Relaxed point defects in Sc4C3 (I-43d)

Each is one defect in a periodic cell, named by the atoms that it adds and removes. Nearby atoms may have rearranged, and its site needn't be the most stable one. Unless it was free, the lattice is the bulk crystal's, which may come from another functional.

One interstitial He atom (C24HeSc32), relaxed in r2SCAN with the lattice free:
57
Lattice="0 -7.2617 -7.157 7.2616 0.0001 7.157 -14.5233 -14.5234 -14.3139" pbc="T T T"
C -10.901 -19.965 -17.034
Sc -13.065 -16.701 -15.776
C -10.91 -16.352 -15.242
Sc -10.55 -18.498 -14.684
Sc -7.652 -18.476 -13.99
Sc -14.17 -14.192 -13.973
C -7.27 -16.334 -13.402
Sc -9.412 -15.972 -12.899
C -12 -14.554 -12.537
Sc -5.185 -19.598 -12.176
Sc -9.356 -13.07 -12.176
C -7.252 -12.712 -11.63
Sc -7.637 -17.801 -11.097
Sc -6.903 -14.867 -11.097
C -5.457 -17.306 -10.76
C -9.084 -15.362 -10.76
Sc -3.993 -14.861 -10.408
C -3.639 -12.703 -9.838
Sc -8.744 -13.056 -9.307
Sc -5.791 -12.337 -9.288
C -6.298 -14.52 -8.955
C -8.245 -10.884 -8.969
Sc -1.485 -15.967 -8.615
Sc -5.794 -9.439 -8.615
C -3.63 -9.054 -8.085
Sc -4.006 -14.249 -7.539
Sc -3.273 -11.157 -7.539
C -1.788 -13.802 -7.178
C -5.49 -11.604 -7.178
Sc -0.371 -11.214 -6.816
He -3.639 -12.703 -6.279
C -0.009 -9.072 -6.314
Sc -5.128 -9.434 -5.742
Sc -2.151 -8.69 -5.726
C -2.541 -10.852 -5.38
C -4.578 -7.258 -5.385
Sc 2.156 -12.351 -5.031
Sc -2.173 -5.793 -5.031
C -0.027 -5.432 -4.473
Sc -0.376 -10.548 -3.943
Sc 0.358 -7.596 -3.943
C 1.803 -10.047 -3.589
C -1.821 -8.097 -3.589
Sc -3.274 -10.551 -3.27
Sc 3.257 -7.593 -3.27
Sc -1.488 -5.807 -2.132
Sc 1.465 -5.088 -2.15
C 0.966 -7.26 -1.812
C -0.981 -3.624 -1.798
Sc 3.271 -6.908 -0.371
C 5.439 -6.38 -0.016
C 1.805 -4.503 -0.016
Sc 0.373 -6.93 0.324
Sc 2.134 -2.193 1.431
C 4.56 -3.624 1.772
Sc 3.976 -3.284 3.906
Sc 5.786 -1.443 5.695
